Relaxed structures: amorphous Si86Sr14 oxide

A learned potential made each cell by melting and quenching, and DFT then relaxed it at 0 K.

A cell of the glass, with its volume free (O65Si30Sr5), relaxed in r2SCAN+rVV10:
100
Lattice="11.1879 0 0 0 11.1879 0 0 0 11.1879" pbc="T T T"
O 9.224 0.974 0.099
O 0.218 8.358 0.05
Si 0.597 6.777 0.163
O 3.822 2.372 0.318
O 4.369 7.403 0.511
O 7.498 4.906 0.659
Si 5.372 2.175 0.762
Si 5.75 8.05 1.092
O 2.921 4.59 1.38
O 5.493 0.717 1.496
Sr 9.757 10.186 1.498
O 5.803 3.433 1.652
O 0.619 6.479 1.737
O 6.549 6.826 1.794
O 0.441 2.521 1.928
Si 6.405 4.985 1.949
O 5.285 9.226 2.092
Si 4.875 10.741 2.434
O 3.265 10.841 2.493
O 1.687 8.744 2.723
O 0.71 0.026 2.904
Si 3.455 4.957 2.856
O 5.007 5.389 2.863
Si 1.356 7.176 3.006
Si 0.032 1.538 3.051
O 9.622 0.963 3.196
O 7.957 9.178 3.194
O 7.368 4.646 3.317
Si 1.972 10.261 3.252
O 2.636 6.279 3.382
O 3.225 3.726 3.881
O 5.406 10.94 3.954
O 6.307 2.218 4.19
O 0.275 7.106 4.186
Sr 6.905 6.96 4.418
Si 7.178 3.546 4.495
O 11.041 2.163 4.588
Si 8.313 9.733 4.626
O 7.922 0.23 4.722
Si 6.327 0.724 4.807
Si 9.448 1.521 4.773
O 9.919 9.352 4.834
O 8.651 2.97 4.902
O 2.109 10.24 4.87
O 2.453 1.604 5.207
Si 10.399 7.805 5.213
O 9.227 6.737 5.323
Si 2.899 3.166 5.37
Sr 10.709 4.603 5.528
O 6.543 4.309 5.791
O 7.444 9.18 5.88
Si 2.154 0.227 5.998
O 1.826 4.085 6.107
O 5.836 0.679 6.322
O 9.587 0.976 6.305
O 4.277 3.066 6.264
O 0.186 7.92 6.535
O 6.045 7.137 6.597
O 0.808 0.255 6.898
Si 5.521 3.8 6.971
O 3.331 11.118 7.036
Si 6.547 8.514 7.134
Si 10.458 0.153 7.366
Si 4.885 11.082 7.399
O 5.353 9.566 7.477
O 9.911 9.815 7.51
O 4.818 5.001 7.81
O 10.915 4.977 7.927
Si 10.819 8.537 7.924
O 6.347 2.901 8.036
Sr 2.091 5.057 8.27
O 7.418 8.492 8.515
O 10.006 7.357 8.656
O 5.07 0.715 8.78
O 0.837 9.096 8.835
O 10.216 0.73 8.873
O 7.671 0.754 8.975
Si 6.343 1.665 9.104
Si 10.126 5.77 9.051
O 4.003 7.053 9.131
Si 4.957 5.72 9.253
O 8.714 5.061 9.431
O 6.4 6.111 9.748
Si 8.943 0.314 9.884
Si 7.766 8.612 10.067
O 1.919 3.652 10.194
O 8.812 9.866 10.23
O 4.289 4.708 10.32
Si 1.122 9.496 10.404
Si 7.772 5.783 10.54
O 10.883 5.753 10.52
Si 3.328 7.639 10.507
O 2.73 9.131 10.522
O 6.275 2.197 10.608
O 2.064 6.619 10.654
Sr 0.254 2.041 10.838
O 8.421 7.277 10.764
O 0.681 10.869 11.003
O 6.486 8.85 11.052
Si 3.169 3.826 11.156
